Relaxed crystal structures

Ta2Pt2GaAl (P-4m2), relaxed in HSE06:
{"group": "P-4m2", "cell": {"a": 4.255, "c": 6.02}, "sites": [["Ga", "1a", 0, 0, 0], ["Al", "1c", 0.5, 0.5, 0.5], ["Ta", "1b", 0.5, 0.5, 0], ["Ta", "1d", 0, 0, 0.5], ["Pt", "2g", 0, 0.5, 0.2528]]}

Ta2Pt2GaAl (P-4m2), relaxed in r2SCAN:
{"group": "P-4m2", "cell": {"a": 4.261, "c": 6.028}, "sites": [["Ga", "1a", 0, 0, 0], ["Al", "1c", 0.5, 0.5, 0.5], ["Ta", "1b", 0.5, 0.5, 0], ["Ta", "1d", 0, 0, 0.5], ["Pt", "2g", 0, 0.5, 0.2529]]}

Nb2Pt2GaAl (P-4m2), relaxed in HSE06:
{"group": "P-4m2", "cell": {"a": 4.254, "c": 6.019}, "sites": [["Ga", "1a", 0, 0, 0], ["Al", "1c", 0.5, 0.5, 0.5], ["Nb", "1b", 0.5, 0.5, 0], ["Nb", "1d", 0, 0, 0.5], ["Pt", "2g", 0, 0.5, 0.2529]]}

Hf2Au2GaAl (P-4m2), relaxed in HSE06:
{"group": "P-4m2", "cell": {"a": 4.415, "c": 6.244}, "sites": [["Ga", "1a", 0, 0, 0], ["Al", "1c", 0.5, 0.5, 0.5], ["Hf", "1b", 0.5, 0.5, 0], ["Hf", "1d", 0, 0, 0.5], ["Au", "2g", 0, 0.5, 0.2533]]}

Ta2Pd2GaAl (P-4m2), relaxed in HSE06:
{"group": "P-4m2", "cell": {"a": 4.232, "c": 5.989}, "sites": [["Ga", "1a", 0, 0, 0], ["Al", "1c", 0.5, 0.5, 0.5], ["Ta", "1b", 0.5, 0.5, 0], ["Ta", "1d", 0, 0, 0.5], ["Pd", "2g", 0, 0.5, 0.2522]]}

Li2GaAlSi2 (P-4m2), relaxed in HSE06:
{"group": "P-4m2", "cell": {"a": 4.171, "c": 5.87}, "sites": [["Ga", "1a", 0, 0, 0], ["Al", "1c", 0.5, 0.5, 0.5], ["Li", "1b", 0.5, 0.5, 0], ["Li", "1d", 0, 0, 0.5], ["Si", "2g", 0, 0.5, 0.2502]]}

Ta2Pt2GaAl (R3m), relaxed in HSE06:
{"group": "R3m", "cell": {"a": 4.255, "c": 20.839}, "sites": [["Ga", "3a", 0, 0, 0], ["Al", "3a", 0, 0, 0.4996], ["Ta", "3a", 0, 0, 0.2503], ["Ta", "3a", 0, 0, 0.7494], ["Pt", "3a", 0, 0, 0.1257], ["Pt", "3a", 0, 0, 0.6238]]}

TaPtGa (F-43m), relaxed in HSE06:
{"group": "F-43m", "cell": {"a": 6.012}, "sites": [["Ga", "4a", 0, 0, 0], ["Ta", "4b", 0.5, 0.5, 0.5], ["Pt", "4c", 0.25, 0.25, 0.25]]}

GaAlGe2Te2 (R3m), relaxed in HSE06:
{"group": "R3m", "cell": {"a": 4.071, "c": 37.191}, "sites": [["Ge", "3a", 0, 0, 0.3436], ["Ga", "3a", 0, 0, 0.4093], ["Te", "3a", 0, 0, 0.1097], ["Ge", "3a", 0, 0, 0.6551], ["Al", "3a", 0, 0, 0.5888], ["Te", "3a", 0, 0, 0.8885]]}

Ta2Pt2GaAl (Cmcm), relaxed in HSE06:
{"group": "Cmcm", "cell": {"a": 5.212, "b": 8.871, "c": 8.06}, "sites": [["Ta", "8f", 0, 0.3321, 0.0656], ["Al", "4a", 0, 0, 0], ["Ga", "4c", 0, 0.8214, 0.25], ["Pt", "8g", 0.2523, 0.0817, 0.25]]}
